Relaxed structures from a DFT study of the aqueous cleavage of the Si-N bond of Si(NH2)2F-NHSiH3 (a cluster model of silicon nitride) by water (helped by acetic acid); 3 further explicit waters

They can include metastable forms and fragments. Learned potentials proposed many of the starting structures.

The reactants' complex (2 C, 1 F, 20 H, 3 N, 6 O and 2 Si atoms, singlet), relaxed in B3LYP-D4 in a continuum of water:
34
pbc="F F F"
N 0.135 0.012 -2.601
Si 0.227 -1.09 -1.34
N -1.169 -1.104 -0.201
F 0.073 -2.55 -2.012
N 1.605 -0.88 -0.398
Si 3.153 -0.211 -0.842
O -0.681 -3.214 1.672
C 1.371 2.36 1.658
C 0.125 1.844 0.966
O -0.194 2.307 -0.161
O -0.549 0.942 1.566
O -3.555 -0.457 -1.584
O -2.602 2.074 -1.326
O 0.85 -1.137 2.563
H -0.406 -0.177 -3.442
H 0.228 1.01 -2.423
H -1.104 -0.281 0.454
H -2.087 -1.032 -0.7
H 1.515 -1.104 0.601
H 3.092 1.258 -1.039
H 3.633 -0.823 -2.105
H 4.095 -0.513 0.26
H -1.397 -3.435 2.286
H -1.173 -1.952 0.408
H 2.049 1.518 1.867
H 1.893 3.111 1.052
H 1.092 2.799 2.629
H -0.129 -2.545 2.146
H -3.26 0.49 -1.538
H -3.525 -0.686 -2.525
H -1.725 2.106 -0.849
H -3.187 2.657 -0.821
H 0.351 -0.306 2.348
H 1.257 -0.993 3.43

The products' complex (2 C, 1 F, 20 H, 3 N, 6 O and 2 Si atoms, singlet), relaxed in B3LYP-D4 in a continuum of water:
34
pbc="F F F"
N 1.314 -2.462 1.923
Si 1.937 -0.713 1.303
N 2.685 0.967 0.766
F 3.359 -1.07 2.046
N -1.817 -1.264 -1.752
Si -2.687 -0.814 -0.311
O -0.216 1.119 -2.791
C -1.61 3.343 -0.061
C -0.398 2.585 0.442
O -0.295 2.335 1.678
O 0.462 2.21 -0.416
O 1.782 -1.123 -0.276
O 0.764 -0.027 2.22
O 0.15 -3.092 -1.044
H 0.354 -2.662 1.622
H 1.315 -2.517 2.947
H 3.474 0.857 0.122
H 1.946 1.522 0.274
H -2.382 -1.697 -2.486
H -1.703 -0.31 0.672
H -3.359 -2.027 0.217
H -3.723 0.235 -0.518
H 1.24 -1.911 -0.548
H 0.442 -3.566 -1.838
H -2.221 3.732 0.764
H -1.296 4.166 -0.72
H -2.224 2.657 -0.668
H 3.02 1.529 1.554
H 1.894 -3.238 1.587
H -0.587 -2.485 -1.352
H -0.799 1.726 -3.269
H -0.004 1.586 -1.941
H -1.272 -0.499 -2.176
H 0.456 0.907 2.033

An intermediate (2 C, 1 F, 20 H, 3 N, 6 O and 2 Si atoms, singlet), relaxed in B3LYP-D4 in a continuum of water:
34
pbc="F F F"
N 2.621 0.793 1.289
Si 1.485 -0.543 0.478
N 0.428 -2.035 -0.202
F 2.604 -1.662 0.925
N 1.628 0.179 -1.092
Si 1.753 -0.536 -2.68
O 1.608 3.447 0.618
C -4.259 -1.579 0.59
C -2.777 -1.275 0.482
O -2.108 -1.118 1.545
O -2.275 -1.179 -0.681
O 0.307 -0.146 1.554
O -1.209 1.252 -1.396
O -0.872 2.398 1.116
H 2.665 0.668 2.306
H 2.297 1.767 1.122
H 0.874 -2.61 -0.924
H 0.238 -2.687 0.566
H 2.082 1.094 -1.081
H 2.205 0.525 -3.607
H 2.717 -1.668 -2.702
H 0.44 -1.067 -3.121
H 0.67 3.189 0.805
H 1.803 4.163 1.241
H -4.556 -1.805 1.623
H -4.521 -2.419 -0.07
H -4.823 -0.699 0.239
H -0.507 -1.734 -0.552
H 3.587 0.741 0.949
H -0.61 -0.571 1.506
H -0.257 1.032 -1.367
H -1.638 0.394 -1.162
H -0.472 1.578 1.476
H -1.131 2.113 0.208

An intermediate (2 C, 1 F, 20 H, 3 N, 6 O and 2 Si atoms, singlet), relaxed in B3LYP-D4 in a continuum of water:
34
pbc="F F F"
N -3.655 -0.798 -0.544
Si -1.701 -0.82 -0.422
N -1.772 -0.701 1.293
F -1.764 -2.299 -1.151
N 0.235 -0.976 -0.388
Si 1.047 -1.687 -1.829
O -0.304 1.746 1.916
C 2.522 2.952 -1.861
C 1.412 2.042 -1.373
O 1.472 1.613 -0.18
O 0.498 1.712 -2.184
O -1.688 0.48 -1.42
O 1.408 0.181 3.402
O 1.089 -2.211 2.095
H -4.101 -1.59 -0.07
H -4.064 0.056 -0.148
H -1.049 -1.135 1.863
H -0.938 1.022 1.705
H 0.639 -0.027 -0.219
H 2.417 -1.132 -1.889
H 1.091 -3.149 -1.63
H 0.289 -1.333 -3.043
H 0.277 1.787 1.121
H 0.781 0.791 2.935
H 2.222 3.513 -2.756
H 3.392 2.325 -2.118
H 2.836 3.643 -1.065
H -2.665 -0.752 1.78
H -3.96 -0.832 -1.522
H -0.827 0.931 -1.672
H 1.114 0.173 4.326
H 1.252 -1.38 2.608
H 0.532 -1.522 0.449
H 1.961 -2.622 1.993

An intermediate (2 C, 1 F, 20 H, 3 N, 6 O and 2 Si atoms, singlet), relaxed in B3LYP-D4 in a continuum of water:
34
pbc="F F F"
N 0.163 -0.867 -3.306
Si 0.582 -0.852 -1.658
N -0.613 -1.711 -0.505
F 1.471 -2.303 -1.776
N 1.86 -0.068 -0.814
Si 3.345 -0.776 -0.287
O -3.362 1.812 0.352
C 0.206 1.624 3.153
C -0.337 0.969 1.903
O -0.602 1.72 0.905
O -0.481 -0.284 1.878
O 1.28 -2.016 3.064
O -0.48 0.678 -1.437
O -3.002 0.694 -2.104
H -0.317 -0.109 -3.781
H 0.54 -1.559 -3.945
H -0.652 -1.2 0.413
H -1.57 -1.728 -0.875
H 1.736 0.91 -0.563
H 4.091 0.278 0.448
H 4.203 -1.259 -1.4
H 3.14 -1.922 0.641
H -3.666 2.732 0.383
H -0.349 -2.682 -0.312
H 1.296 1.738 3.027
H -0.222 2.628 3.288
H 0.025 1.005 4.041
H -2.409 1.849 0.593
H 0.648 -1.366 2.674
H 1.952 -2.14 2.377
H -1.425 0.668 -1.793
H -0.537 1.085 -0.495
H -3.238 1.301 -2.821
H -3.278 1.149 -1.267

An intermediate (2 C, 1 F, 20 H, 3 N, 6 O and 2 Si atoms, singlet), relaxed in B3LYP-D4 in a continuum of water:
34
pbc="F F F"
N -1.084 -2.214 -0.145
Si -1.828 -0.406 -0.48
N -1.059 -0.407 -2.047
F -2.416 1.195 -0.715
N -3.433 -0.993 -0.189
Si -4.89 -0.069 -0.258
O 1.675 0.195 -1.768
C 3.867 3.301 1.373
C 2.936 2.143 1.149
O 2.085 2.121 0.259
O 3.109 1.149 1.997
O -0.893 0.083 0.842
O 1.939 -2.191 -0.549
O 1.487 -0.834 1.794
H -0.064 -2.266 -0.291
H -1.5 -2.929 -0.749
H 1.785 0.832 -1.033
H -1.428 0.266 -2.717
H -3.565 -1.98 0.026
H -4.952 1.02 0.752
H -5.135 0.549 -1.588
H -6.012 -1.006 0.02
H 1.973 -1.347 -1.075
H 0.69 0.068 -1.859
H 4.909 2.947 1.344
H 3.691 3.718 2.378
H 3.709 4.077 0.615
H -0.914 -1.298 -2.522
H -1.252 -2.516 0.819
H -0.959 1.03 1.029
H 1.769 -1.409 1.044
H 2.713 -2.712 -0.809
H 2.441 0.378 1.853
H 0.605 -0.496 1.501
